Relaxed structures from a DFT study of the (31-43) twin boundary in WC-type TaN

They can include metastable forms and reference structures, such as a clean host or a free molecule. Learned potentials proposed many of the starting structures, and made any amorphous part.

One form of the boundary (84 N and 84 Ta atoms), relaxed in r2SCAN:
168
Lattice="8.2328 0 0 -1.1206 9.2018 0 0 0 25.246" pbc="T T T"
Ta 6.217 5.586 0.033
Ta 2.114 5.583 0.054
N 0.043 6.294 0.517
N 4.164 6.305 0.517
Ta 1.052 8.271 0.628
Ta 5.173 8.272 0.633
N -1.006 8.983 1.114
N 3.116 8.976 1.114
Ta 1.125 1.735 1.203
Ta 5.261 1.739 1.218
N 3.198 2.43 1.665
N 7.309 2.439 1.676
Ta 0.081 4.426 1.733
Ta 4.215 4.438 1.744
N 2.147 5.141 2.199
N 6.264 5.144 2.203
Ta 3.157 7.135 2.336
Ta 7.275 7.126 2.319
N 1.083 7.839 2.836
N 5.222 7.853 2.834
Ta 3.224 0.593 2.958
Ta 7.368 0.608 2.983
N 1.166 1.293 3.427
N 5.32 1.317 3.42
Ta 2.18 3.266 3.412
Ta 6.31 3.308 3.472
N 0.109 3.97 3.895
N 4.257 3.993 3.859
Ta 1.127 5.956 3.985
Ta 5.245 6.018 4.006
N 7.352 6.646 4.369
N 3.234 6.669 4.44
Ta 0.067 8.576 4.714
Ta 4.149 8.666 4.687
N 3.317 0.254 5.064
N 7.529 0.26 5.189
Ta 4.36 2.156 5.218
Ta 0.182 2.207 5.302
N 2.31 2.838 5.418
Ta 3.18 4.787 5.572
N 6.364 3.061 5.658
Ta 7.302 4.958 5.67
N 1.148 5.139 5.976
N 5.198 5.47 6.011
Ta 1.382 6.776 6.959
Ta 4.246 6.988 7.072
Ta 3.446 0.091 7.202
Ta 7.227 0.043 7.324
N 4.307 1.994 7.387
N 0.302 2.236 7.428
Ta 2.44 2.852 7.404
Ta 5.292 3.961 7.446
N 0.005 8.601 8.05
N 4.213 8.806 8.137
Ta 7.081 6.728 8.186
N 5.149 5.983 8.641
Ta -0.089 3.983 8.705
N 0.815 5.967 8.754
Ta 1.022 1.255 9.221
Ta 5.165 1.34 9.231
N 6.213 3.269 9.198
N 1.872 3.332 9.312
N 7.185 0.616 9.7
N 3.091 0.631 9.753
Ta 0.96 7.834 9.816
Ta 4.997 7.835 9.851
N 7.061 7.138 10.338
Ta 5.996 5.127 10.387
Ta 1.976 5.184 10.393
N 2.971 7.163 10.425
Ta 2.999 2.506 10.95
N -0.121 4.449 10.867
Ta 7.129 2.459 10.96
N 3.975 4.478 10.978
N 0.955 1.745 11.434
N 5.054 1.775 11.416
Ta 2.922 8.998 11.549
Ta 7.044 8.978 11.536
N 0.862 8.287 12.022
N 4.981 8.294 12.023
Ta -0.159 6.306 12.097
Ta 3.952 6.312 12.132
N 1.888 5.606 12.569
N 6.015 5.604 12.575
Ta 0.896 3.615 12.656
Ta 4.999 3.619 12.677
N 2.948 2.897 13.14
N 7.07 2.908 13.14
Ta 1.939 0.929 13.256
Ta 6.06 0.931 13.251
N 3.996 0.225 13.737
N 8.118 0.218 13.737
Ta 1.852 7.463 13.841
Ta 5.987 7.467 13.826
N -0.196 6.762 14.299
N 3.914 6.772 14.288
Ta 2.898 4.764 14.367
Ta 7.031 4.775 14.356
N 0.849 4.058 14.826
N 4.965 4.061 14.822
Ta -0.163 2.076 14.942
Ta 3.955 2.067 14.959
N 1.89 1.348 15.457
N 6.029 1.362 15.459
Ta -0.256 8.594 15.606
Ta 3.888 8.609 15.581
Ta 4.932 5.936 16.035
N 1.792 7.885 16.043
Ta 0.803 5.894 16.095
N 5.946 7.909 16.05
N 2.855 5.209 16.482
N 7.003 5.232 16.518
Ta 1.867 3.184 16.629
Ta 5.985 3.245 16.608
N -0.24 2.556 16.992
N 3.878 2.533 17.063
Ta 2.963 0.536 17.31
Ta 7.045 0.626 17.337
N 3.795 8.948 17.687
Ta 2.753 7.045 17.841
N -0.417 8.942 17.812
Ta 6.931 6.995 17.925
N 4.802 6.363 18.041
Ta 3.932 4.414 18.195
Ta -0.19 4.244 18.293
N 0.749 6.141 18.281
N 1.914 3.732 18.634
N 5.964 4.063 18.599
Ta 5.73 2.426 19.582
Ta 2.867 2.214 19.695
Ta 3.667 9.111 19.825
Ta -0.114 9.159 19.947
Ta 4.672 6.35 20.027
N 2.805 7.207 20.01
Ta 1.82 5.241 20.069
N 6.81 6.965 20.051
N 7.107 0.601 20.673
N 2.9 0.396 20.76
Ta 0.031 2.474 20.809
N 1.963 3.219 21.264
Ta 7.201 5.219 21.328
N 6.298 3.235 21.377
N 0.899 5.933 21.821
Ta 6.091 7.946 21.844
N 5.24 5.87 21.935
Ta 1.948 7.862 21.854
N -0.072 8.585 22.323
Ta 6.152 1.368 22.439
N 4.022 8.571 22.376
Ta 2.115 1.367 22.474
N 4.141 2.039 23.048
N 0.051 2.064 22.961
Ta 5.137 4.018 23.016
Ta 1.116 4.075 23.01
N 7.234 4.752 23.49
N 3.138 4.724 23.601
Ta -0.017 6.742 23.583
Ta 4.114 6.696 23.573
N 2.058 7.427 24.039
N 6.158 7.457 24.057
Ta 0.068 0.223 24.159
Ta 4.191 0.204 24.172
N 2.131 0.908 24.646
N 6.251 0.915 24.645
Ta 7.271 2.896 24.72
Ta 3.16 2.89 24.755
N 1.097 3.598 25.198
N 5.224 3.596 25.192

One form of the boundary (46 N and 46 Ta atoms), relaxed in r2SCAN:
92
Lattice="4.1164 0 0 -1.1206 9.2018 0 0 0 27.5882" pbc="T T T"
N 1.179 4.509 0.237
Ta 2.196 6.494 0.328
N 0.141 7.202 0.8
Ta 1.159 9.184 0.906
N 0.221 0.682 1.384
Ta 1.225 2.662 1.469
N 3.281 3.362 1.942
Ta 0.161 5.342 2.039
N 2.22 6.053 2.51
Ta -0.853 8.024 2.616
N 1.209 8.726 3.087
Ta 3.358 1.518 3.183
N 1.275 2.213 3.671
Ta 2.231 4.205 3.752
N 0.154 4.895 4.218
Ta 1.205 6.888 4.317
N -0.76 7.581 4.708
Ta 1.433 0.365 4.923
N 3.528 1.071 5.232
Ta 0.138 3.077 5.499
N 2.243 3.875 5.839
Ta 3.177 5.785 6.029
N 1.105 6.29 6.371
N 1.733 0.247 7.09
Ta 3.817 0.389 7.145
Ta 1.025 4.603 7.829
Ta 0.981 7.477 8.02
Ta 1.923 2.029 8.386
N 3.024 3.997 8.459
N -0.041 1.369 8.925
Ta 2.944 5.804 9.557
N -0.164 7.708 9.618
Ta -0.141 3.111 10.138
N 0.907 5.056 10.065
N 1.897 2.352 10.584
Ta 0.831 0.337 10.671
Ta 0.847 6.952 11.26
N 1.812 8.938 11.298
Ta 1.863 4.247 11.849
N 2.886 6.225 11.752
N -0.197 3.538 12.324
Ta 2.881 1.546 12.411
N 0.828 0.853 12.88
Ta 2.821 8.082 12.994
N 0.774 7.372 13.476
Ta -0.237 5.395 13.553
N 1.817 4.692 14.031
Ta 0.8 2.708 14.122
N 2.855 2 14.594
Ta 1.837 0.018 14.7
N 2.774 8.52 15.178
Ta 1.771 6.54 15.263
N -0.285 5.84 15.736
Ta 2.835 3.859 15.833
N 0.776 3.149 16.304
Ta 3.849 1.178 16.41
N 1.787 0.475 16.881
Ta -0.362 7.683 16.977
Ta 0.765 4.997 17.546
N 1.721 6.989 17.465
N 2.842 4.307 18.012
Ta 1.791 2.313 18.111
N 3.755 1.621 18.502
Ta 1.563 8.837 18.717
N -0.532 8.131 19.026
Ta 2.857 6.125 19.293
N 0.753 5.327 19.633
Ta -0.181 3.417 19.823
N 1.891 2.911 20.166
Ta -0.822 8.813 20.939
N 1.263 8.955 20.884
Ta 1.971 4.599 21.623
Ta 2.014 1.724 21.814
Ta 1.073 7.172 22.18
N -0.028 5.205 22.253
N 3.036 7.833 22.719
N 3.16 1.494 23.412
Ta 0.052 3.397 23.351
N 2.089 4.146 23.859
Ta 3.136 6.091 23.932
N 1.099 6.85 24.378
Ta 2.165 8.865 24.465
N 1.184 0.264 25.092
Ta 2.149 2.25 25.055
N 0.11 2.977 25.546
Ta 1.133 4.955 25.643
N 3.193 5.664 26.118
Ta 0.115 7.656 26.205
N 2.168 8.349 26.674
Ta 0.174 1.12 26.788
N 2.222 1.83 27.27
Ta 3.233 3.807 27.347

One form of the boundary (84 N and 84 Ta atoms), relaxed in r2SCAN:
168
Lattice="8.2328 0 0 -1.1206 9.2018 0 0 0 25.2828" pbc="T T T"
Ta 2.247 5.86 0.037
Ta 6.37 5.882 0.044
N 0.179 6.579 0.509
N 4.316 6.584 0.507
Ta 1.2 8.544 0.606
Ta 5.334 8.557 0.624
N 0.269 0.055 1.105
N 4.374 0.054 1.095
Ta 1.264 2.042 1.189
Ta 5.373 2.017 1.207
N 3.315 2.719 1.659
N 7.437 2.741 1.664
Ta 4.343 4.711 1.74
Ta 0.222 4.744 1.759
N 2.283 5.426 2.204
N 6.417 5.435 2.218
Ta -0.769 7.415 2.348
Ta 3.304 7.395 2.282
N 1.285 8.049 2.711
N 5.405 8.137 2.796
Ta 3.282 0.832 2.95
Ta 7.531 0.924 2.945
N 1.278 1.709 3.339
N 5.419 1.583 3.366
Ta 2.3 3.587 3.421
Ta 6.437 3.561 3.469
N 4.387 4.232 3.867
N 0.269 4.317 3.986
Ta 5.405 6.253 3.982
Ta 1.31 6.361 4.08
N 3.427 6.916 4.334
N -0.751 6.891 4.476
Ta 4.336 8.933 4.586
N 3.51 0.406 5.022
N 7.523 0.653 5.05
Ta 4.393 2.361 5.152
Ta 0.342 2.499 5.232
N 2.375 3.172 5.499
Ta 3.289 5.149 5.605
N 6.441 3.129 5.657
Ta 7.373 5.148 5.733
N 5.314 5.562 5.954
Ta -0.858 8.317 6.004
N 1.506 6.233 6.16
Ta 6.553 1.279 6.831
Ta 5.03 7.391 6.83
Ta 2.101 9.108 6.993
N 4.459 1.739 7.28
N 0.164 2.073 7.386
Ta 2.654 2.841 7.481
Ta 5.225 4.107 7.553
N 0.123 8.373 7.887
Ta 2.637 6.289 8.043
N 3.643 8.225 8.163
Ta 7.142 6.446 8.273
Ta -0.153 3.731 8.674
N 4.97 5.795 8.657
N 0.803 5.682 8.839
Ta 0.87 0.994 9.135
Ta 4.919 1.026 9.249
N 6.085 3.014 9.173
N 1.746 2.963 9.312
N 2.904 0.374 9.826
N 6.998 0.371 9.757
Ta 4.839 7.575 9.824
Ta 0.811 7.589 9.856
N 6.951 6.881 10.347
Ta 1.841 4.834 10.446
Ta 5.89 4.855 10.405
N 2.819 6.821 10.351
Ta 6.983 2.182 10.936
N -0.252 4.167 10.893
Ta 2.853 2.197 10.962
N 3.872 4.191 10.993
N 0.792 1.468 11.433
N 4.905 1.489 11.432
Ta 6.887 8.721 11.523
Ta 2.778 8.713 11.559
N 0.719 8 12.045
N 4.842 8.01 12.014
Ta -0.295 6.017 12.131
Ta 3.831 6.019 12.133
N 1.758 5.322 12.601
N 5.887 5.315 12.586
Ta 0.742 3.32 12.686
Ta 4.865 3.341 12.678
N 2.796 2.618 13.148
Ta 5.913 0.658 13.248
N 6.933 2.623 13.15
Ta 1.778 0.645 13.266
N 2.738 9.148 13.737
N 6.843 9.147 13.746
Ta 1.739 7.185 13.848
Ta 5.848 7.16 13.831
N -0.325 6.461 14.305
N 3.797 6.483 14.3
Ta 2.77 4.491 14.381
Ta 6.891 4.458 14.4
N 4.829 3.776 14.845
Ta 3.808 1.806 14.924
N 0.695 3.767 14.859
Ta 7.882 1.787 14.989
N 1.708 1.065 15.438
N 5.828 1.153 15.352
Ta -0.419 8.278 15.586
Ta 3.83 8.37 15.591
N 5.834 7.493 15.98
N 1.693 7.618 16.008
Ta 0.676 5.64 16.111
Ta 4.812 5.614 16.062
N 2.726 4.97 16.509
Ta 1.707 2.948 16.623
N 6.843 4.885 16.627
Ta 5.803 2.841 16.721
N 3.685 2.285 16.975
N 7.864 2.31 17.118
Ta 2.776 0.269 17.227
N -0.411 8.548 17.692
N 3.603 8.795 17.663
Ta 2.719 6.84 17.793
Ta 6.77 6.703 17.874
N 4.738 6.03 18.14
Ta 3.823 4.053 18.246
N 0.671 6.073 18.299
Ta -0.261 4.054 18.374
Ta 7.97 0.885 18.646
N 1.799 3.64 18.595
N 5.606 2.969 18.802
Ta 2.082 1.81 19.471
Ta 0.559 7.923 19.472
Ta 5.011 0.094 19.635
N 2.653 7.463 19.922
N 6.948 7.129 20.028
Ta 4.458 6.361 20.122
Ta 1.887 5.095 20.195
N 6.989 0.829 20.528
Ta 4.475 2.913 20.684
N 3.469 0.977 20.804
Ta -0.03 2.756 20.914
N 2.143 3.407 21.298
Ta 7.265 5.471 21.315
N 6.309 3.52 21.481
N 1.028 6.188 21.815
Ta 6.242 8.208 21.777
Ta 2.194 8.176 21.891
N 5.367 6.239 21.954
N 0.114 8.83 22.398
Ta 2.273 1.627 22.465
Ta 6.301 1.613 22.498
N 4.208 8.827 22.467
N 0.161 2.321 22.988
N 4.294 2.38 22.993
Ta 1.222 4.346 23.047
Ta 5.271 4.368 23.087
N 7.364 5.035 23.535
N 3.24 5.011 23.635
Ta 0.13 7.02 23.577
Ta 4.259 7.005 23.603
N 2.207 7.713 24.074
N 6.32 7.734 24.075
Ta 0.226 0.481 24.164
Ta 4.335 0.489 24.2
N 2.27 1.192 24.655
N 6.393 1.202 24.686
Ta 3.282 3.183 24.774
Ta 7.407 3.185 24.772
N 1.225 3.887 25.228
N 5.354 3.88 25.242

One form of the boundary (42 N and 42 Ta atoms), relaxed in r2SCAN:
84
Lattice="4.1164 0 0 -1.1206 9.2018 0 0 0 25.2085" pbc="T T T"
Ta -0.313 7.212 0.049
N 1.748 7.919 0.524
Ta 3.879 0.687 0.61
N 1.819 1.384 1.078
Ta 2.823 3.378 1.165
N 0.767 4.084 1.63
Ta 1.789 6.056 1.767
N -0.27 6.774 2.261
Ta 0.763 8.736 2.341
N 3.938 0.255 2.802
Ta 0.793 2.248 2.853
N 2.848 2.929 3.329
Ta -0.259 4.928 3.474
N 1.864 5.58 3.831
Ta 2.883 7.589 4.118
N 0.922 8.366 4.449
Ta 2.885 1.101 4.548
N 0.901 1.783 4.893
Ta 1.734 3.781 5.217
N -0.371 4.408 5.448
Ta -0.719 6.057 6.528
Ta 1.204 7.951 6.49
Ta 0.451 1.332 6.844
N 1.349 3.19 7.132
N 2.526 0.636 7.394
Ta 1.274 4.999 8.142
N 2.258 6.976 8.059
Ta 2.41 2.377 8.662
N 3.348 4.415 8.656
N 0.329 1.636 9.128
Ta 2.279 8.851 9.172
Ta 3.318 6.251 9.767
N 0.221 8.23 9.794
N 1.25 5.518 10.281
Ta 0.249 3.529 10.383
Ta 1.297 0.83 10.934
N 2.318 2.814 10.851
N 3.345 0.14 11.397
Ta 1.21 7.374 11.499
N 3.278 6.664 11.976
Ta 2.267 4.68 12.075
N 0.206 3.969 12.552
Ta 3.309 1.99 12.653
N 1.248 1.283 13.128
Ta -0.884 8.515 13.214
N 1.176 7.818 13.682
Ta 0.173 5.824 13.77
N 2.229 5.118 14.235
Ta 1.207 3.146 14.371
Ta 2.232 0.466 14.946
N 3.266 2.428 14.865
N -0.942 8.946 15.407
Ta 2.203 6.954 15.458
N 0.148 6.273 15.933
Ta 3.255 4.274 16.078
N 1.132 3.622 16.435
Ta 0.113 1.613 16.722
N 2.073 0.835 17.053
Ta 0.11 8.101 17.153
N 2.095 7.419 17.497
Ta 1.262 5.421 17.821
N 3.367 4.794 18.052
Ta 1.792 1.251 19.094
Ta 3.714 3.145 19.132
Ta 2.545 7.87 19.448
N 1.647 6.011 19.737
N 0.47 8.566 19.998
N 0.738 2.226 20.663
Ta 1.722 4.203 20.747
N -0.352 4.787 21.26
Ta 0.586 6.825 21.267
N 2.666 7.566 21.732
Ta 0.717 0.351 21.777
N 2.775 0.971 22.399
Ta -0.323 2.951 22.371
N 1.746 3.684 22.885
Ta 2.746 5.672 22.987
N 0.678 6.388 23.456
Ta 1.699 8.372 23.538
N -0.349 9.062 24.001
Ta 1.785 1.827 24.103
N -0.283 2.538 24.58
Ta 0.729 4.522 24.679
N 2.79 5.233 25.156

One form of the boundary (42 N and 42 Ta atoms), relaxed in r2SCAN:
84
Lattice="4.1164 0 0 -1.1206 9.2018 0 0 0 25.8113" pbc="T T T"
N 0.991 6.671 0.178
Ta 2.014 8.66 0.261
N 1.074 0.172 0.731
Ta 2.1 2.15 0.832
N 0.029 2.863 1.333
Ta 1.015 4.833 1.428
N 3.081 5.518 1.896
Ta -0.001 7.526 1.97
N 2.059 8.221 2.424
Ta 0.102 1.007 2.53
N 2.201 1.675 2.914
Ta 3.045 3.661 3.176
N 1.08 4.48 3.543
Ta 2.101 6.376 3.685
N 0.085 7.128 4.128
Ta 1.055 9.124 4.242
N 0.12 0.462 4.528
Ta 0.109 5.127 5.385
Ta 3.13 7.99 5.839
N 2.342 5.932 5.861
Ta 0.053 1.837 6.097
N 0.213 3.703 6.679
Ta 0.957 9.055 7.476
N 2.98 1.687 7.608
Ta 1.982 6.285 7.947
N 3.028 8.237 7.998
Ta 3.163 3.546 8.532
N 0.018 5.659 8.602
Ta 0.033 0.936 9.197
N 1.079 2.933 9.226
N 2.07 0.224 9.708
Ta -0.067 7.436 9.749
N 2.001 6.737 10.236
Ta 1.006 4.76 10.294
N 3.072 4.058 10.777
Ta 2.046 2.088 10.906
N -0.011 1.374 11.382
Ta 1.96 8.59 11.467
N -0.101 7.881 11.938
Ta 3.012 5.9 12.032
N 0.959 5.202 12.504
Ta -0.048 3.233 12.609
N 2.005 2.531 13.083
Ta 0.982 0.541 13.167
N 1.921 9.029 13.637
Ta 0.896 7.052 13.737
N 2.967 6.338 14.238
Ta 1.981 4.369 14.334
N -0.085 3.684 14.802
Ta 2.996 1.676 14.875
N 0.937 0.981 15.329
Ta 2.894 8.195 15.436
N 0.794 7.526 15.819
Ta -0.049 5.541 16.082
N 1.915 4.722 16.449
Ta 0.895 2.825 16.59
N 2.911 2.074 17.034
Ta 1.941 0.078 17.147
N 2.875 8.739 17.434
Ta 2.886 4.075 18.291
Ta -0.134 1.212 18.745
N 0.654 3.27 18.766
Ta 2.943 7.365 19.002
N 2.782 5.499 19.584
Ta 2.038 0.147 20.382
N 0.016 7.515 20.514
N -0.032 0.965 20.904
Ta 1.014 2.917 20.852
Ta -0.167 5.656 21.437
N 2.978 3.543 21.507
N 1.916 6.269 22.132
Ta 2.962 8.266 22.103
N 0.926 8.978 22.614
Ta 3.063 1.766 22.654
N 0.995 2.464 23.142
Ta 1.99 4.442 23.199
N -0.076 5.144 23.682
Ta 0.95 7.114 23.812
N 3.007 7.828 24.288
Ta 1.036 0.612 24.372
N 3.097 1.321 24.844
Ta -0.017 3.302 24.937
N 2.037 4 25.41
Ta 3.043 5.969 25.515

The cleaved cell (84 N and 84 Ta atoms, net moment 2 μB), relaxed in r2SCAN:
168
Lattice="8.2328 0 0 -1.1206 9.2018 0 0 0 38.246" pbc="T T F"
Ta 2.011 2.729 6.978
Ta 1.971 5.575 7.112
Ta 4.282 7.042 7.156
N 0.099 2.11 7.436
Ta 3.066 0.166 7.527
Ta 7.298 0.232 7.54
N 3.927 2.148 7.525
Ta 7.156 6.749 8.048
N -0.053 8.673 8.04
N 4.082 8.838 7.963
Ta 4.038 4.021 8.522
Ta -0.149 3.949 8.564
N 0.821 5.937 8.649
N 5.186 6.015 8.568
Ta 5.107 1.389 9.131
N 1.988 3.277 9.088
N 6.113 3.333 9.143
Ta 1.004 1.306 9.225
N 7.171 0.62 9.64
N 3.067 0.601 9.652
Ta 0.968 7.8 9.749
Ta 5.004 7.865 9.77
N 7.091 7.147 10.211
Ta 1.963 5.17 10.271
Ta 6.07 5.159 10.298
N 2.988 7.177 10.347
N 3.999 4.47 10.744
N -0.109 4.442 10.769
Ta 3.002 2.482 10.879
Ta 7.103 2.485 10.89
N 0.952 1.761 11.378
N 5.064 1.773 11.354
Ta 2.93 8.995 11.477
Ta 7.05 8.981 11.47
N 0.871 8.29 11.943
N 4.985 8.293 11.939
Ta -0.135 6.31 12.016
Ta 3.963 6.32 12.028
N 1.914 5.608 12.491
N 6.035 5.614 12.482
Ta 0.907 3.624 12.573
Ta 5.017 3.624 12.58
N 2.959 2.913 13.058
N 7.077 2.919 13.057
Ta 1.953 0.933 13.179
Ta 6.069 0.94 13.172
N 4.009 0.23 13.658
N 8.13 0.223 13.657
Ta 6.003 7.467 13.741
Ta 1.871 7.462 13.757
N -0.18 6.767 14.216
N 3.931 6.773 14.197
Ta 2.917 4.77 14.275
Ta 7.045 4.782 14.27
N 0.864 4.064 14.74
N 4.98 4.068 14.731
Ta -0.149 2.084 14.86
Ta 3.97 2.076 14.875
N 1.906 1.355 15.373
N 6.043 1.37 15.375
Ta -0.24 8.599 15.522
Ta 3.904 8.613 15.497
Ta 4.948 5.942 15.949
Ta 0.819 5.899 16.01
N 1.809 7.89 15.957
N 5.962 7.914 15.963
N 2.872 5.214 16.393
N 7.019 5.238 16.433
Ta 1.883 3.191 16.543
Ta 6.001 3.253 16.522
N -0.225 2.561 16.91
N 3.894 2.54 16.978
Ta 2.98 0.542 17.225
Ta 7.062 0.631 17.25
N 3.812 8.954 17.601
N -0.4 8.949 17.726
Ta 6.948 7.001 17.84
Ta 2.769 7.051 17.755
N 4.819 6.37 17.955
Ta 3.949 4.421 18.108
Ta -0.173 4.251 18.209
N 0.766 6.147 18.196
N 1.931 3.738 18.548
N 5.98 4.069 18.512
Ta 5.749 2.433 19.498
Ta 2.884 2.221 19.609
Ta 3.684 9.119 19.739
Ta 4.691 6.357 19.941
N 2.825 7.214 19.925
Ta -0.098 9.168 19.861
Ta 1.838 5.248 19.984
N 6.828 6.971 19.966
N 7.126 0.609 20.589
N 2.917 0.402 20.675
Ta 0.05 2.485 20.726
N 1.982 3.229 21.18
Ta 7.22 5.229 21.246
N 6.316 3.244 21.293
N 0.918 5.94 21.738
Ta 1.966 7.868 21.77
Ta 6.109 7.953 21.76
N 5.257 5.876 21.85
N -0.054 8.592 22.238
N 4.039 8.577 22.29
Ta 2.133 1.375 22.388
Ta 6.171 1.376 22.354
N 0.07 2.073 22.877
Ta 5.156 4.027 22.934
Ta 1.137 4.084 22.927
N 4.16 2.049 22.963
N 7.252 4.762 23.41
N 3.155 4.734 23.52
Ta 0.001 6.748 23.501
Ta 4.131 6.702 23.489
N 2.075 7.431 23.955
N 6.176 7.46 23.972
Ta 0.088 0.23 24.071
Ta 4.208 0.21 24.082
N 2.148 0.915 24.558
N 6.269 0.92 24.552
Ta 7.292 2.909 24.636
Ta 3.179 2.902 24.671
N 1.116 3.61 25.119
N 5.243 3.608 25.109
Ta 2.132 5.587 25.224
Ta 6.235 5.592 25.205
N 0.06 6.298 25.689
N 4.182 6.303 25.686
Ta 1.066 8.272 25.786
Ta 5.186 8.271 25.783
N -0.984 8.983 26.257
N 3.133 8.978 26.259
Ta 5.273 1.749 26.358
Ta 1.149 1.752 26.355
N 3.212 2.455 26.832
N 7.332 2.461 26.821
Ta 0.106 4.44 26.911
Ta 4.229 4.44 26.921
N 2.162 5.146 27.388
N 6.281 5.145 27.381
Ta 3.176 7.12 27.505
Ta 7.29 7.119 27.501
N 1.104 7.836 27.988
N 5.224 7.834 27.985
Ta 3.251 0.606 28.077
Ta 7.368 0.608 28.076
N 1.193 1.308 28.553
N 5.311 1.308 28.551
Ta 2.223 3.314 28.636
Ta 6.34 3.317 28.634
N 0.161 3.994 29.054
N 4.279 3.994 29.058
Ta 1.131 5.965 29.222
Ta 5.245 5.966 29.222
N 3.254 6.655 29.608
N 7.371 6.654 29.6
Ta 0.033 8.654 29.762
Ta 4.155 8.662 29.769
N 3.403 0.254 30.172
N 7.508 0.261 30.173
Ta 0.133 2.126 30.305
Ta 4.258 2.127 30.304
N 2.436 2.953 30.757
N 6.553 2.961 30.76
Ta 2.982 4.931 30.923
Ta 7.109 4.936 30.919
N 1.143 5.464 31.268
N 5.272 5.487 31.26

The cleaved cell (84 N and 84 Ta atoms, net moment 0.9 μB), relaxed in r2SCAN:
168
Lattice="8.2328 0 0 -1.1206 9.2018 0 0 0 38.246" pbc="T T F"
N 3.154 4.639 6.864
Ta 2.061 2.759 7.137
Ta 1.801 5.959 7.152
Ta 4.283 7.102 7.278
N 0.129 2.124 7.539
Ta 3.071 0.16 7.657
Ta 7.325 0.231 7.659
N 3.963 2.087 7.674
N 4.127 8.859 8.102
Ta 7.144 6.761 8.201
N -0.069 8.662 8.199
Ta 4.085 4.021 8.648
Ta -0.117 3.962 8.7
N 5.176 6.026 8.695
N 0.805 5.944 8.838
N 2.024 3.301 9.199
Ta 1.02 1.315 9.345
Ta 5.114 1.379 9.296
N 6.115 3.337 9.277
N 3.075 0.595 9.79
N 7.179 0.625 9.77
Ta 0.967 7.806 9.9
Ta 5.011 7.866 9.916
Ta 1.981 5.177 10.417
Ta 6.079 5.16 10.439
N 7.093 7.149 10.367
N 2.996 7.175 10.494
N -0.094 4.442 10.913
N 4.021 4.473 10.89
Ta 3.021 2.486 11.018
Ta 7.121 2.489 11.025
N 0.967 1.766 11.514
N 5.074 1.777 11.498
Ta 2.942 8.994 11.621
Ta 7.06 8.989 11.61
N 0.881 8.294 12.089
N 4.995 8.297 12.084
Ta -0.125 6.312 12.163
Ta 3.977 6.32 12.172
N 1.926 5.607 12.632
N 6.048 5.616 12.625
Ta 0.921 3.626 12.712
Ta 5.031 3.627 12.722
N 2.973 2.916 13.199
N 7.091 2.922 13.197
Ta 1.964 0.939 13.319
Ta 6.082 0.945 13.312
N 4.021 0.234 13.8
N 8.142 0.228 13.798
Ta 1.883 7.466 13.899
Ta 6.015 7.472 13.883
N 3.943 6.776 14.339
Ta 2.93 4.773 14.417
Ta 7.058 4.785 14.412
N -0.168 6.77 14.359
N 0.877 4.067 14.882
N 4.993 4.071 14.874
Ta -0.136 2.088 15.001
Ta 3.983 2.08 15.016
N 1.918 1.359 15.514
N 6.056 1.373 15.518
Ta 3.916 8.618 15.638
Ta -0.228 8.603 15.663
Ta 4.961 5.945 16.091
N 1.821 7.893 16.099
N 5.975 7.918 16.106
Ta 0.832 5.902 16.152
N 2.885 5.217 16.535
N 7.032 5.241 16.575
Ta 1.895 3.194 16.685
Ta 6.013 3.256 16.664
N 3.907 2.543 17.123
N -0.212 2.565 17.051
Ta 2.992 0.545 17.366
Ta 7.074 0.636 17.391
N 3.826 8.958 17.741
Ta 2.782 7.056 17.897
N -0.389 8.952 17.868
Ta 6.961 7.004 17.982
N 4.833 6.373 18.097
Ta 3.962 4.425 18.25
N 0.779 6.15 18.337
Ta -0.161 4.255 18.351
N 1.943 3.742 18.69
N 5.993 4.073 18.655
Ta 5.763 2.435 19.637
Ta 2.898 2.224 19.747
Ta 3.696 9.123 19.878
Ta -0.083 9.171 20.003
Ta 1.852 5.251 20.125
Ta 4.704 6.361 20.083
N 6.843 6.977 20.108
N 2.839 7.218 20.065
N 7.142 0.612 20.728
N 2.931 0.405 20.816
Ta 0.065 2.488 20.866
N 1.997 3.23 21.32
N 6.33 3.247 21.433
Ta 7.236 5.232 21.386
N 0.934 5.943 21.879
Ta 1.982 7.871 21.911
Ta 6.124 7.957 21.9
N 5.272 5.879 21.991
N -0.039 8.595 22.379
N 4.055 8.581 22.432
Ta 2.147 1.378 22.528
Ta 6.186 1.379 22.493
N 0.084 2.077 23.018
N 4.175 2.052 23.103
Ta 5.171 4.031 23.073
Ta 1.15 4.087 23.067
N 7.265 4.764 23.55
Ta 4.146 6.706 23.63
Ta 0.016 6.751 23.64
N 3.17 4.736 23.662
N 2.091 7.434 24.098
N 6.191 7.462 24.114
Ta 0.102 0.233 24.21
Ta 4.223 0.213 24.221
N 2.163 0.919 24.7
N 6.283 0.923 24.694
Ta 3.194 2.905 24.811
Ta 7.305 2.91 24.775
N 1.13 3.613 25.259
N 5.254 3.609 25.253
Ta 6.248 5.593 25.344
Ta 2.148 5.59 25.364
N 0.075 6.302 25.827
N 4.198 6.304 25.829
Ta 1.085 8.276 25.925
Ta 5.2 8.272 25.924
N -0.966 8.987 26.397
N 3.149 8.979 26.404
Ta 5.285 1.75 26.497
Ta 1.161 1.756 26.495
N 3.227 2.458 26.975
N 7.345 2.464 26.961
Ta 0.114 4.444 27.043
Ta 4.242 4.442 27.067
N 6.29 5.147 27.527
N 2.176 5.151 27.527
Ta 3.209 7.122 27.649
Ta 7.305 7.124 27.632
N 1.134 7.848 28.123
N 5.244 7.838 28.132
Ta 3.272 0.609 28.223
Ta 7.382 0.61 28.215
N 1.205 1.31 28.693
N 5.323 1.309 28.698
Ta 2.231 3.306 28.765
Ta 6.337 3.302 28.77
N 0.134 4.014 29.221
N 4.287 4.001 29.235
Ta 1.155 6.004 29.323
Ta 5.297 5.957 29.36
N 7.395 6.669 29.716
N 3.313 6.64 29.792
Ta 4.182 8.649 29.917
Ta 0.044 8.656 29.903
N 3.436 0.265 30.321
N 7.516 0.251 30.304
Ta 0.148 2.134 30.448
Ta 4.262 2.158 30.458
N 2.38 2.949 30.883
N 6.523 2.969 30.899
Ta 7.33 4.833 30.957
Ta 2.896 4.89 31.052
N 1.091 5.478 31.382
